Relaxed structures from a DFT study of interstitial H in amorphous In2O3

They can include metastable forms and reference structures, such as a clean host or a free molecule. Learned potentials proposed many of the starting structures, and made any amorphous part.

A periodic cell (1 H, 72 In and 108 O atoms, charge +1), relaxed in r2SCAN:
181
Lattice="13.4333 0 0 0 13.4333 0 0 0 13.4333" pbc="T T T"
In 13.102 8.055 0.051
O 11.977 0.312 0.201
In 9.927 6.684 0.164
In 9.777 10.059 0.191
In 2.06 10.775 0.167
In 7.561 1.132 0.333
O 6.806 3.045 0.308
O 1.086 3.981 0.422
O 5.542 7.375 0.355
O 3.973 4.684 0.781
In 12.567 4.762 0.858
In 12.65 11.769 0.936
O 3.023 12.418 0.951
O 11.17 8.415 1.065
O 0.508 9.655 1.132
O 6 13.387 1.314
In 2.728 2.891 1.432
In 8 4.364 1.355
In 7.271 8.33 1.365
O 6.079 10.129 1.439
O 1.107 1.405 1.512
O 3.442 9.627 1.519
In 10.578 1.085 1.668
O 12.057 2.83 1.7
O 8.419 6.533 1.7
In 7.489 11.777 1.768
O 0.094 6.514 1.938
O 10.886 5.398 1.96
O 8.662 9.908 1.995
In 4.918 6.218 2.079
In 1.933 8.281 2.078
O 8.628 0.244 2.17
O 11.008 11.639 2.308
O 9.216 2.959 2.413
O 6.495 4.948 2.727
O 0.35 12.178 2.654
In 2.114 13.233 2.656
O 3.568 1.462 2.79
O 3.013 6.637 2.816
In 11.56 7.193 2.758
In 4.699 10.446 3.057
In 13.419 2.159 3.247
O 1.794 3.563 3.223
O 6.254 7.661 3.208
In 5.295 0.401 3.34
In 10.182 10.027 3.433
O 11.631 0.897 3.529
O 6.453 2.134 3.457
In 1.259 5.573 3.468
In 10.728 3.872 3.569
O 6.333 11.877 3.588
O 3.627 12.171 3.82
In 8.373 1.555 3.914
In 8.06 6.618 3.88
O 9.931 7.915 3.921
O 1.347 8.811 4.016
In 12.234 12.391 4.05
O 12.683 3.855 4.329
O 1.263 0.952 4.515
In 6.076 3.961 4.53
In 3.021 2.392 4.646
O 12.483 6.983 4.555
O 11.875 10.43 4.629
O 9.529 5.242 4.717
H 7.949 9.068 4.911
O 4.632 9.382 4.853
O 8.958 10.675 4.95
O 4.116 4.182 5.014
O 9.843 2.543 5.123
In 12.994 8.884 5.23
O 4.57 0.986 5.414
In 7.27 11.764 5.445
O 7.901 0.279 5.499
O 1.414 5.645 5.452
O 6.782 5.832 5.462
In 5.731 7.706 5.608
O 7.821 8.356 5.566
In 2.696 8.868 5.556
In 10.768 6.661 5.795
In 3.641 12.351 5.945
O 7.083 2.99 6.069
O 12.314 13.063 6.16
In 0.172 4.148 6.303
In 10.934 1.464 6.497
O 2.093 2.95 6.475
In 8.673 4.118 6.541
In 3.142 5.221 6.544
O 3.744 7.294 6.536
O 2.451 10.707 6.543
In 0.639 0.738 6.595
In 6.372 1.095 6.706
O 11.192 8.506 6.722
O 5.559 12.19 6.722
O 0.822 8.556 6.805
In 9.343 9.641 6.753
O 12.211 5.568 6.961
O 12.774 2.355 7.069
O 2.497 0.086 7.233
O 7.772 10.986 7.344
O 9.472 5.893 7.378
O 6.058 7.924 7.791
In 3.205 1.883 7.89
O 10.008 3.067 7.878
O 1.445 5.26 7.952
In 0.312 6.951 8.026
O 10.361 0.229 8.094
O 5.209 2.081 8.209
O 10.415 10.888 8.155
In 7.759 6.84 8.263
In 1.493 10.075 8.31
In 12.023 12.241 8.348
In 5.999 10.804 8.402
O 7.582 0.657 8.53
O 4.045 5.13 8.525
In 11.029 4.86 8.554
O 9.031 8.484 8.579
O 7.385 4.755 8.696
In 4.134 7.758 8.699
O 0.156 0.285 8.768
In 8.857 12.143 8.807
In 11.169 8.812 8.917
O 12.88 10.244 8.933
O 4.287 9.884 9.028
O 1.971 8.117 9.097
In 5.569 4.003 9.322
In 9.356 1.638 9.39
O 2.07 2.631 9.445
O 12.139 6.94 9.355
O 12.825 4.122 9.514
In 13.031 2.109 9.652
In 2.266 4.781 9.775
O 5.514 12.382 9.772
O 1.89 11.35 9.857
In 6.138 0.931 10.038
O 7.681 10.714 9.993
O 10.334 4.962 10.537
O 7.701 6.951 10.459
O 12.141 12.414 10.544
In 3.824 11.35 10.609
O 11.132 1.7 10.657
O 3.944 7.109 10.722
O 9 13.114 10.681
O 5 2.51 10.751
O 8.38 2.817 10.808
In 8.196 4.914 10.809
In 8.439 8.904 10.781
In 0.905 12.883 10.825
O 10.549 9.309 10.882
In 12.457 5.53 11.043
O 1.137 5.975 11.138
In 2.036 8.071 11.235
In 12.39 10.439 11.2
In 2.837 1.995 11.322
O 6.088 4.971 11.371
O 3.09 13.334 11.364
O 0.685 1.485 11.497
O 3.148 4.14 11.59
In 5.828 7.045 11.629
O 0.076 8.779 11.602
In 7.07 11.862 11.616
O 6.326 9.056 11.715
In 10.7 13.272 11.904
In 10.195 3.148 12.006
O 3.088 9.768 12.043
O 6.443 0.432 12.087
O 5.101 11.484 12.386
O 12.169 3.665 12.49
O 0.495 11.702 12.579
In 5.125 3.592 12.667
O 9.053 4.842 12.941
O 11.955 6.371 12.888
O 11.238 11.215 12.857
In 2.297 5.441 12.992
O 8.73 8.342 12.966
O 9.589 1.431 13.188
In 4.891 9.529 13.214
In 4.479 13.348 13.21
O 3.787 1.959 13.262
O 8.334 11.651 13.258
In 13.274 1.988 13.361
O 1.869 7.422 13.401

A periodic cell (1 H, 72 In and 108 O atoms, charge +1), relaxed in HSE06:
181
Lattice="13.4333 0 0 0 13.4333 0 0 0 13.4333" pbc="T T T"
In 13.125 8.041 0.055
O 11.966 0.324 0.184
In 9.945 6.706 0.175
In 2.062 10.764 0.174
In 7.566 1.13 0.313
O 6.823 3.042 0.291
O 5.552 7.388 0.337
In 9.816 10.122 0.319
O 1.09 3.971 0.415
O 3.965 4.675 0.755
In 12.578 4.761 0.858
In 12.645 11.797 0.909
O 3.016 12.411 0.954
O 11.205 8.383 1.087
O 0.55 9.615 1.136
In 8.007 4.369 1.334
In 7.288 8.347 1.341
O 5.999 13.407 1.319
In 2.728 2.869 1.417
O 1.108 1.399 1.5
O 3.451 9.629 1.528
O 6.07 10.143 1.451
In 10.569 1.147 1.633
O 12.072 2.827 1.68
O 8.427 6.524 1.681
In 7.462 11.79 1.784
O 10.912 5.393 1.972
In 4.952 6.226 2.037
O 0.117 6.478 1.969
In 1.954 8.282 2.084
O 8.634 9.921 2.05
O 8.637 0.26 2.159
O 11.012 11.5 2.253
O 9.224 2.979 2.414
O 0.335 12.186 2.629
O 6.473 4.919 2.68
In 2.111 13.223 2.654
O 3.563 1.448 2.792
O 3.056 6.646 2.779
In 11.578 7.177 2.772
O 6.29 7.661 3.142
In 4.702 10.439 3.071
In 13.406 2.135 3.229
O 1.802 3.541 3.2
In 5.295 0.416 3.35
In 1.363 5.552 3.422
O 11.624 0.847 3.453
O 6.461 2.135 3.494
In 10.155 10.001 3.493
In 10.721 3.887 3.574
O 6.323 11.896 3.604
O 3.609 12.151 3.831
In 8.38 1.546 3.889
In 8.06 6.642 3.854
O 9.915 7.901 3.912
O 1.36 8.785 4.031
In 12.219 12.37 4.017
O 12.65 3.784 4.333
O 1.254 0.955 4.495
In 6.067 3.982 4.511
In 3.013 2.386 4.64
O 12.44 7.012 4.585
O 11.878 10.43 4.633
O 9.529 5.247 4.721
O 4.619 9.318 4.825
H 7.901 9.097 4.924
O 4.112 4.167 5.021
O 8.945 10.697 4.99
O 9.838 2.518 5.116
In 12.999 8.889 5.224
O 4.573 0.988 5.411
O 1.417 5.607 5.406
O 6.756 5.86 5.377
O 7.86 0.316 5.494
In 7.266 11.8 5.464
In 5.725 7.689 5.639
O 7.785 8.393 5.581
In 2.695 8.863 5.572
In 10.746 6.672 5.819
In 3.628 12.352 5.944
O 7.058 3.064 6.099
O 12.298 13.082 6.124
In 0.15 4.157 6.266
In 10.942 1.466 6.505
O 2.087 2.952 6.461
In 8.72 4.096 6.499
In 3.125 5.209 6.541
In 0.617 0.745 6.573
O 3.72 7.287 6.562
O 2.477 10.685 6.573
In 6.37 1.163 6.702
O 11.139 8.521 6.723
O 5.536 12.165 6.704
O 0.796 8.561 6.812
In 9.295 9.654 6.789
O 12.774 2.363 7.039
O 12.19 5.557 6.96
O 2.475 0.108 7.187
O 9.45 5.868 7.384
O 7.764 11.036 7.375
O 6.044 7.82 7.797
In 3.193 1.891 7.868
O 10.009 3.061 7.87
O 1.422 5.27 7.928
In 0.318 6.96 8.035
O 10.36 0.237 8.093
O 5.186 2.058 8.221
O 10.405 10.904 8.161
In 7.77 6.826 8.32
In 1.467 10.087 8.316
In 5.994 10.884 8.414
In 12.011 12.25 8.356
O 7.577 0.679 8.543
O 3.988 5.012 8.514
In 11.032 4.838 8.552
O 9.008 8.489 8.59
O 0.129 0.285 8.749
In 4.132 7.806 8.701
O 7.358 4.774 8.773
In 8.867 12.15 8.838
In 11.16 8.811 8.89
O 12.869 10.258 8.921
O 1.975 8.151 9.104
O 4.348 9.896 9.059
In 5.551 4.003 9.341
O 12.153 6.955 9.345
In 9.359 1.64 9.395
O 2.063 2.587 9.442
O 12.824 4.104 9.528
In 13.042 2.095 9.665
In 2.216 4.729 9.745
O 1.905 11.369 9.844
O 5.487 12.401 9.786
In 6.134 0.923 10.042
O 7.694 10.739 10.034
O 10.344 4.976 10.524
O 7.732 6.969 10.513
In 3.82 11.347 10.623
O 12.166 12.399 10.552
O 11.146 1.703 10.65
O 3.973 7.143 10.7
O 9.036 13.136 10.68
O 5.025 2.508 10.763
O 8.427 2.838 10.81
In 8.194 4.92 10.838
In 8.463 8.926 10.823
O 10.567 9.295 10.836
In 0.906 12.865 10.842
In 12.454 5.54 11.031
O 1.139 5.965 11.103
In 2.044 8.061 11.238
In 12.367 10.417 11.192
In 2.849 1.98 11.316
O 6.083 4.988 11.402
O 3.088 13.329 11.384
O 0.691 1.466 11.5
O 3.128 4.115 11.56
In 5.837 7.065 11.625
O 0.097 8.799 11.625
In 7.067 11.842 11.66
O 6.362 9.064 11.768
In 10.727 13.287 11.884
In 10.214 3.161 11.992
O 6.459 0.411 12.084
O 3.093 9.762 12.057
O 5.094 11.487 12.393
O 12.174 3.665 12.494
O 0.505 11.699 12.6
In 5.129 3.592 12.671
O 11.235 11.213 12.836
O 9.08 4.862 12.939
O 11.973 6.367 12.887
In 2.292 5.41 12.96
O 8.796 8.406 13.011
O 9.587 1.456 13.178
In 4.895 9.537 13.227
In 4.473 13.341 13.224
O 3.796 1.953 13.255
O 8.326 11.657 13.299
In 13.281 1.992 13.354
O 1.869 7.382 13.383

A periodic cell (1 H, 72 In and 108 O atoms, charge -1), relaxed in r2SCAN:
181
Lattice="13.4333 0 0 0 13.4333 0 0 0 13.4333" pbc="T T T"
In 13.071 8.055 0.097
In 9.759 10.045 0.095
In 2.118 10.774 0.141
O 12.034 0.277 0.209
O 6.786 3.109 0.235
In 9.871 6.687 0.203
In 7.576 1.211 0.317
O 1.064 4.027 0.421
O 5.578 7.461 0.439
O 3.918 4.683 0.608
In 12.542 4.774 0.879
O 3.098 12.408 0.949
In 12.712 11.722 0.956
O 11.154 8.458 1.093
O 0.504 9.696 1.118
O 6.02 0.002 1.254
In 2.72 2.915 1.363
In 7.89 4.458 1.376
O 6.09 10.173 1.364
O 1.109 1.426 1.487
In 7.289 8.36 1.482
O 3.437 9.612 1.454
O 12.028 2.837 1.73
In 7.486 11.818 1.707
In 10.618 0.745 1.759
O 8.428 6.553 1.798
In 4.754 6.204 1.878
O 0.046 6.57 1.944
O 8.719 10.013 1.948
O 10.886 5.433 1.984
In 1.918 8.312 2.087
O 8.583 0.304 2.202
O 11.028 11.892 2.34
O 9.084 3.125 2.488
O 6.265 5.033 2.604
O 0.418 12.161 2.648
In 2.143 13.275 2.616
O 3.57 1.506 2.725
O 2.956 6.623 2.778
In 11.518 7.23 2.796
In 4.665 10.548 2.937
In 0 2.199 3.238
O 1.808 3.589 3.179
In 5.316 0.466 3.284
O 6.406 2.239 3.332
In 1.181 5.576 3.448
In 10.175 10.147 3.418
In 10.722 3.889 3.545
O 6.599 7.992 3.454
O 6.327 11.922 3.527
O 11.699 0.925 3.599
O 3.628 12.237 3.797
In 8.317 1.721 3.939
O 9.979 8.036 3.982
O 1.306 8.807 4.017
In 8.169 6.768 4.099
In 12.381 12.44 4.109
O 12.719 3.933 4.299
O 1.268 0.933 4.477
In 6.029 4.056 4.454
O 11.947 10.447 4.5
In 3.003 2.395 4.606
O 12.473 6.954 4.581
O 4.479 9.354 4.605
O 9.561 5.275 4.777
O 8.992 10.694 4.97
O 9.922 2.564 5.13
O 4.098 4.118 5.1
In 12.953 8.873 5.232
O 4.609 1.039 5.315
O 7.914 0.302 5.413
O 1.469 5.689 5.414
O 6.586 5.885 5.381
In 7.304 11.776 5.369
In 5.862 7.974 5.517
In 2.684 8.937 5.54
O 7.194 2.972 5.851
In 10.788 6.656 5.884
In 3.648 12.485 5.924
O 8.003 7.891 6.163
O 12.433 13.087 6.186
In 0.211 4.197 6.273
O 1.93 2.875 6.393
In 10.991 1.451 6.488
In 3.212 5.378 6.496
O 2.484 10.8 6.533
In 6.416 1.098 6.641
In 8.708 4.069 6.619
O 3.836 7.416 6.601
O 5.591 12.271 6.632
In 0.739 0.851 6.66
O 11.224 8.519 6.748
In 9.244 9.553 6.715
O 0.834 8.63 6.789
O 12.292 5.59 7.012
H 5.862 9.226 6.998
O 12.766 2.409 7.128
O 2.641 0.285 7.258
O 7.81 11.073 7.302
O 9.593 5.813 7.464
In 3.31 2.201 7.851
O 10.07 3.007 7.907
O 1.526 5.474 7.923
O 10.409 0.211 8.081
O 5.343 2.047 8.142
In 7.803 6.837 8.149
In 0.276 7.069 8.071
O 10.43 10.86 8.11
O 3.804 4.368 8.301
In 1.477 10.176 8.277
In 5.981 10.863 8.277
In 12.037 12.228 8.335
O 7.656 0.652 8.512
O 7.542 4.605 8.597
In 11.125 4.774 8.562
In 4.001 7.881 8.736
O 9.001 8.521 8.658
O 0.163 0.24 8.765
O 5.773 6.799 8.83
In 8.888 12.13 8.777
In 11.116 8.868 8.938
O 4.307 9.923 9.048
O 12.884 10.257 8.958
O 1.893 8.248 9.125
In 5.62 4.15 9.186
In 9.398 1.606 9.418
O 1.923 2.5 9.396
O 12.101 6.991 9.386
In 13.057 2.082 9.648
O 12.987 4.142 9.562
In 1.993 4.642 9.72
O 5.519 12.413 9.7
O 1.919 11.387 9.848
In 6.12 0.975 9.939
O 7.683 10.734 9.97
O 10.42 4.844 10.537
O 7.961 6.861 10.479
O 4.94 2.534 10.632
In 3.865 11.368 10.595
O 12.146 12.412 10.559
O 11.174 1.695 10.686
O 9.054 13.101 10.67
In 8.27 4.851 10.773
O 3.753 7.032 10.76
In 8.415 8.895 10.774
In 0.908 12.881 10.828
O 8.436 2.77 10.87
O 10.523 9.377 10.94
In 12.403 5.57 11.069
O 1.05 6.009 11.118
In 5.837 7 11.078
O 6.102 4.926 11.224
In 12.395 10.451 11.221
In 2.832 1.962 11.256
In 1.978 8.1 11.262
O 3.114 13.31 11.384
O 0.682 1.46 11.529
O 3.024 4.097 11.48
O 6.292 8.939 11.536
In 7.127 11.956 11.546
O 0.027 8.774 11.64
In 10.726 13.262 11.928
O 6.457 0.499 12.027
O 3.124 9.771 12.012
In 10.206 3.11 12.092
O 5.18 11.46 12.34
In 5.109 3.582 12.534
O 12.169 3.674 12.516
O 0.535 11.689 12.573
In 2.247 5.452 12.87
O 11.897 6.388 12.918
O 11.275 11.216 12.911
O 9.051 4.836 12.961
O 8.681 8.347 12.998
In 4.966 9.44 13.12
O 3.792 1.965 13.204
O 8.369 11.696 13.206
In 4.517 13.348 13.154
O 9.637 1.37 13.257
In 13.245 2.002 13.373
O 1.823 7.423 13.412

A periodic cell (1 H, 72 In and 108 O atoms, charge -1), relaxed in HSE06:
181
Lattice="13.4333 0 0 0 13.4333 0 0 0 13.4333" pbc="T T T"
In 13.088 8.037 0.097
In 2.128 10.766 0.136
O 12.028 0.263 0.198
O 6.792 3.116 0.223
In 9.882 6.694 0.225
In 9.769 10.062 0.153
In 7.575 1.218 0.299
O 1.056 4.009 0.412
O 5.571 7.502 0.538
O 3.895 4.662 0.579
In 12.534 4.766 0.874
In 12.723 11.709 0.948
O 3.084 12.414 0.937
O 11.183 8.429 1.1
O 0.526 9.677 1.112
O 6.023 0.022 1.254
In 2.708 2.889 1.348
In 7.874 4.481 1.372
O 6.085 10.189 1.381
O 1.104 1.419 1.48
In 7.291 8.374 1.527
O 3.431 9.629 1.456
In 10.613 0.673 1.746
O 12.039 2.84 1.715
In 7.466 11.827 1.719
In 4.714 6.164 1.835
O 8.418 6.559 1.803
O 10.892 5.437 1.987
O 0.049 6.536 1.957
O 8.72 10.039 1.974
In 1.931 8.33 2.097
O 8.582 0.315 2.205
O 11.032 11.865 2.326
O 9.044 3.181 2.521
O 6.219 5.021 2.573
O 0.411 12.167 2.639
In 2.139 13.27 2.61
O 3.56 1.499 2.727
O 2.948 6.624 2.746
In 11.538 7.216 2.808
In 4.662 10.549 2.945
In 13.416 2.192 3.219
O 1.809 3.58 3.158
In 5.309 0.478 3.289
O 6.397 2.24 3.379
In 1.223 5.565 3.424
In 10.702 3.9 3.549
O 6.742 8.122 3.527
In 10.158 10.152 3.459
O 6.318 11.941 3.54
O 11.697 0.898 3.551
O 3.613 12.229 3.799
In 8.314 1.723 3.92
O 10.008 8.057 3.964
O 1.293 8.786 4.023
In 8.217 6.807 4.133
In 12.382 12.436 4.099
O 12.689 3.905 4.281
In 6.023 4.085 4.447
O 1.251 0.952 4.461
O 4.428 9.269 4.525
O 11.951 10.453 4.498
In 2.99 2.399 4.599
O 12.453 6.965 4.608
O 9.584 5.293 4.805
O 8.988 10.715 5.011
O 9.903 2.543 5.126
O 4.095 4.114 5.098
In 12.941 8.876 5.234
O 4.589 1.038 5.313
O 6.572 5.931 5.309
O 7.871 0.33 5.409
O 1.464 5.643 5.394
In 7.304 11.799 5.383
In 5.875 7.991 5.493
In 2.672 8.93 5.538
O 7.157 3.026 5.891
In 10.806 6.649 5.928
In 3.632 12.487 5.918
In 0.185 4.187 6.225
O 8.039 7.874 6.199
O 12.417 13.094 6.171
O 1.925 2.884 6.388
In 10.972 1.45 6.496
In 3.202 5.363 6.494
O 2.507 10.778 6.545
In 0.705 0.862 6.639
In 6.394 1.134 6.626
In 8.708 4.064 6.633
O 3.801 7.404 6.597
O 5.572 12.264 6.615
In 9.227 9.56 6.743
O 11.205 8.526 6.752
O 0.813 8.634 6.79
H 5.84 9.265 6.887
O 12.304 5.57 7.037
O 12.745 2.416 7.059
O 2.599 0.289 7.216
O 7.791 11.085 7.33
O 9.602 5.783 7.487
In 3.277 2.187 7.839
O 10.052 2.992 7.912
O 1.562 5.498 7.937
O 10.395 0.212 8.082
In 0.3 7.068 8.076
O 10.423 10.878 8.117
O 5.299 1.993 8.151
In 7.833 6.853 8.16
O 3.833 4.353 8.293
In 1.461 10.19 8.274
In 5.959 10.89 8.26
In 12.023 12.247 8.349
O 7.644 0.66 8.534
O 7.51 4.623 8.606
In 11.133 4.727 8.562
In 3.984 7.905 8.697
O 9.019 8.531 8.678
O 0.133 0.271 8.763
O 5.816 6.949 8.789
In 8.882 12.116 8.807
In 11.13 8.876 8.924
O 12.884 10.293 8.944
O 1.889 8.283 9.126
O 4.34 9.923 9.052
In 5.629 4.059 9.19
In 9.392 1.593 9.432
O 1.942 2.501 9.412
O 12.14 7.021 9.383
O 12.974 4.118 9.565
In 13.067 2.075 9.705
In 2.031 4.641 9.71
O 5.507 12.39 9.703
O 1.94 11.414 9.826
In 6.101 0.926 9.94
O 7.704 10.731 10.021
O 10.431 4.857 10.527
O 7.979 6.862 10.474
O 4.97 2.509 10.645
In 3.867 11.349 10.601
O 12.169 12.401 10.576
O 11.173 1.691 10.694
O 3.755 7.038 10.696
O 9.08 13.102 10.674
In 8.275 4.863 10.774
In 8.445 8.887 10.797
In 0.917 12.864 10.841
O 8.47 2.796 10.869
O 10.553 9.371 10.907
In 12.403 5.585 11.049
In 5.841 7.011 10.972
O 1.056 5.988 11.098
O 6.09 4.935 11.196
In 12.388 10.435 11.223
In 2.841 1.953 11.263
In 1.991 8.087 11.258
O 3.129 13.309 11.386
O 0.693 1.44 11.545
O 3.032 4.084 11.471
O 6.313 8.892 11.59
In 7.131 11.93 11.584
O 0.058 8.793 11.663
In 10.746 13.269 11.917
O 6.471 0.471 12.024
O 3.136 9.756 12.019
In 10.206 3.116 12.101
O 5.178 11.45 12.344
In 5.116 3.587 12.524
O 12.162 3.658 12.518
O 0.549 11.684 12.584
In 2.216 5.421 12.855
O 11.912 6.376 12.911
O 11.282 11.195 12.915
O 9.057 4.853 12.965
O 8.732 8.369 13.011
In 4.979 9.429 13.135
O 3.804 1.961 13.198
O 8.365 11.694 13.237
In 4.517 13.338 13.159
O 9.634 1.37 13.263
In 13.229 1.996 13.381
O 1.824 7.39 13.398

A periodic cell (72 In and 108 O atoms), relaxed in r2SCAN:
180
Lattice="13.4333 0 0 0 13.4333 0 0 0 13.4333" pbc="T T T"
O 1.813 7.409 0.014
In 9.912 6.76 0.114
In 13.084 8.062 0.114
O 11.993 0.326 0.211
In 2.082 10.782 0.175
In 7.582 1.136 0.334
O 6.826 3.05 0.256
O 5.607 7.402 0.331
O 1.117 4.041 0.421
In 9.859 10.2 0.425
O 4 4.691 0.678
In 12.582 4.782 0.885
In 12.671 11.774 0.931
O 3.094 12.39 0.986
O 11.162 8.396 1.144
O 0.517 9.671 1.149
In 8.048 4.346 1.28
O 6.006 13.406 1.287
In 2.742 2.904 1.373
In 7.293 8.37 1.364
O 6.054 10.141 1.404
O 1.134 1.405 1.48
O 3.436 9.604 1.479
O 8.429 6.529 1.627
In 10.575 1.143 1.658
O 12.088 2.845 1.71
In 7.456 11.796 1.777
O 10.892 5.374 2.017
In 4.953 6.209 1.961
O 0.086 6.521 2
In 1.938 8.285 2.095
O 8.597 9.93 2.103
O 8.644 0.256 2.174
O 10.984 11.384 2.22
O 9.236 2.974 2.393
O 0.38 12.137 2.643
In 2.126 13.247 2.643
O 3.585 1.483 2.742
O 6.535 4.961 2.671
O 3.092 6.649 2.795
In 11.521 7.168 2.808
In 4.635 10.521 2.981
In 0.011 2.132 3.232
O 1.831 3.551 3.186
In 5.315 0.438 3.308
O 6.485 2.163 3.329
O 6.369 7.65 3.25
O 11.728 0.784 3.394
In 1.359 5.554 3.407
In 10.757 3.849 3.601
In 10.093 9.954 3.573
O 6.282 11.895 3.562
In 8.099 6.435 3.766
O 3.587 12.191 3.836
In 8.374 1.582 3.937
O 9.811 7.823 4.007
O 1.362 8.811 4.045
In 12.297 12.355 4.065
O 12.726 3.808 4.349
O 1.297 0.927 4.486
In 6.086 3.921 4.465
In 3.032 2.387 4.617
O 12.424 7.024 4.606
O 4.591 9.356 4.718
O 11.831 10.444 4.679
O 9.541 5.161 4.783
O 10.005 2.378 4.995
O 4.143 4.174 5.018
O 8.769 10.418 5.032
In 12.99 8.902 5.242
O 4.637 1.028 5.329
O 7.875 0.208 5.424
O 1.473 5.701 5.393
O 6.82 5.786 5.407
In 5.795 7.73 5.373
In 7.223 11.697 5.416
In 2.735 8.897 5.581
In 10.719 6.665 5.842
O 7.252 2.903 5.879
In 3.629 12.457 5.948
O 12.407 13.107 6.136
In 0.208 4.196 6.267
O 1.989 2.927 6.387
In 10.999 1.488 6.515
In 3.191 5.317 6.505
In 0.729 0.827 6.637
O 3.923 7.365 6.617
O 2.493 10.753 6.554
In 6.438 1.064 6.683
In 8.534 4.229 6.696
O 11.09 8.525 6.744
O 5.545 12.191 6.68
O 7.207 8.316 6.755
O 0.843 8.595 6.802
In 9.081 9.522 6.878
O 12.245 5.59 6.958
O 2.629 0.285 7.239
O 12.798 2.405 7.171
O 7.802 11.16 7.39
O 9.484 5.956 7.456
O 10.022 3.097 7.832
In 3.328 2.177 7.865
O 1.501 5.441 7.908
O 10.435 0.252 8.104
In 0.278 7.041 8.065
O 10.416 10.878 8.138
O 5.344 2.005 8.164
O 3.783 4.346 8.31
In 7.675 6.909 8.332
In 1.476 10.15 8.287
In 12.045 12.22 8.303
In 6.049 10.963 8.424
O 7.675 0.657 8.537
In 11.086 4.856 8.531
O 0.18 0.21 8.734
O 7.492 4.661 8.654
O 9.001 8.509 8.758
In 8.937 12.176 8.849
In 4.02 7.826 8.86
In 11.13 8.849 8.908
O 12.893 10.245 8.924
O 5.671 6.636 9.037
O 4.436 9.873 9.034
O 1.94 8.222 9.14
In 5.548 4.297 9.316
In 9.403 1.671 9.374
O 1.927 2.473 9.393
O 12.107 6.957 9.361
O 12.986 4.146 9.545
In 13.068 2.073 9.593
In 1.926 4.602 9.726
O 1.955 11.373 9.837
O 5.507 12.472 9.772
In 6.164 1.035 9.977
O 7.719 10.772 10.04
O 10.421 4.879 10.509
O 12.164 12.413 10.53
O 11.188 1.718 10.634
O 7.93 6.913 10.622
In 3.873 11.375 10.617
O 4.964 2.581 10.661
O 9.048 13.147 10.722
O 8.436 2.806 10.826
In 8.264 4.885 10.798
In 0.916 12.868 10.814
In 8.477 8.953 10.887
O 10.598 9.309 10.893
O 3.766 7.074 10.952
In 12.429 5.556 11.068
O 1.066 6.011 11.124
In 12.371 10.446 11.203
In 2.847 1.964 11.26
In 1.966 8.113 11.301
O 6.13 4.948 11.358
In 5.837 7.026 11.38
O 3.098 13.31 11.406
O 0.686 1.456 11.502
O 3.031 4.098 11.474
O 6.323 9.011 11.618
In 7.144 11.967 11.627
O 0.036 8.795 11.659
In 10.755 13.284 11.907
In 10.25 3.137 12.008
O 3.104 9.808 12.033
O 6.448 0.507 12.057
O 5.175 11.482 12.369
O 12.203 3.685 12.511
In 5.141 3.558 12.596
O 0.523 11.709 12.586
O 11.253 11.254 12.842
O 9.133 4.853 12.918
In 2.332 5.471 12.874
O 11.931 6.39 12.922
O 8.786 8.507 13.056
In 4.928 9.486 13.148
O 9.612 1.452 13.186
O 3.8 1.962 13.216
In 4.498 13.346 13.186
In 13.296 2.002 13.348
O 8.361 11.722 13.311
